Relaxed structures: Ni(001) on HfO2(100) (polar orthorhombic hafnia structure)

The metal film is strained to fit the substrate, and the learned potential PET-MAD placed it. DFT then relaxed the substrate's upper half and the film's two nearest planes, with the rest of the film rigid.

The substrate's slab alone (16 Hf and 32 O atoms), relaxed in r2SCAN+rVV10:
48
Lattice="5.0179 5.0449 0 -5.0179 5.0449 0 0 0 27.9161" pbc="T T F"
O 0.029 1.264 5.5
O 0.029 6.309 5.5
O -2.546 3.974 5.725
O 2.472 3.974 5.725
Hf 1.205 2.541 6.446
Hf 1.205 7.586 6.446
Hf -1.207 5.145 6.627
Hf 3.811 5.145 6.627
O -2.273 6.712 7.285
O 2.745 6.712 7.285
O 0.121 3.818 7.59
O 0.121 8.863 7.59
O 0.131 1.307 8.073
O 0.131 6.352 8.073
O -2.229 4.288 8.456
O 2.789 4.288 8.456
Hf -1.204 2.564 9.026
Hf -1.204 7.609 9.026
Hf -3.864 5.08 9.335
Hf 1.154 5.08 9.335
O -2.871 6.874 9.875
O 2.147 6.874 9.875
O -0.204 3.781 10.414
O -0.204 8.826 10.414
O -0.204 1.259 10.576
O -0.204 6.303 10.576
O -2.855 4.322 11.085
O 2.163 4.322 11.085
Hf 1.156 2.553 11.652
Hf 1.156 7.598 11.652
Hf -1.206 5.077 11.956
Hf 3.812 5.077 11.956
O -2.235 6.794 12.531
O 2.783 6.794 12.531
O 0.133 3.827 12.91
O 0.133 8.872 12.91
O 0.119 1.291 13.398
O 0.119 6.336 13.398
O -2.277 4.177 13.69
O 2.741 4.177 13.69
Hf -1.208 2.615 14.357
Hf -1.208 7.66 14.357
Hf -3.812 5.057 14.535
Hf 1.206 5.057 14.535
O -2.543 6.487 15.259
O 2.475 6.487 15.259
O 0.027 3.782 15.482
O 0.027 8.827 15.482

The strained film alone (36 Ni atoms), relaxed in r2SCAN+rVV10:
36
Lattice="5.0179 5.0449 0 -5.0179 5.0449 0 0 0 27.9161" pbc="T T F"
Ni -0.058 0.36 17.684
Ni -1.731 2.042 17.684
Ni 1.615 2.042 17.684
Ni -3.403 3.723 17.684
Ni -0.058 3.723 17.684
Ni 3.287 3.723 17.684
Ni -1.731 5.405 17.684
Ni 1.615 5.405 17.684
Ni -0.058 7.087 17.684
Ni -0.058 2.042 19.429
Ni -1.731 3.723 19.429
Ni 1.615 3.723 19.429
Ni -3.403 5.405 19.429
Ni -0.058 5.405 19.429
Ni 3.287 5.405 19.429
Ni -1.731 7.087 19.429
Ni 1.615 7.087 19.429
Ni -0.058 8.768 19.429
Ni -0.058 0.36 21.252
Ni -1.731 2.041 21.252
Ni 1.614 2.041 21.252
Ni -3.404 3.723 21.252
Ni -0.058 3.723 21.252
Ni 3.287 3.723 21.252
Ni -1.731 5.405 21.252
Ni 1.614 5.404 21.252
Ni -0.058 7.086 21.252
Ni -0.058 2.041 22.985
Ni -1.731 3.723 22.985
Ni 1.614 3.723 22.985
Ni -3.404 5.405 22.985
Ni -0.058 5.405 22.985
Ni 3.287 5.405 22.985
Ni -1.731 7.086 22.985
Ni 1.614 7.086 22.985
Ni -0.058 8.768 22.985
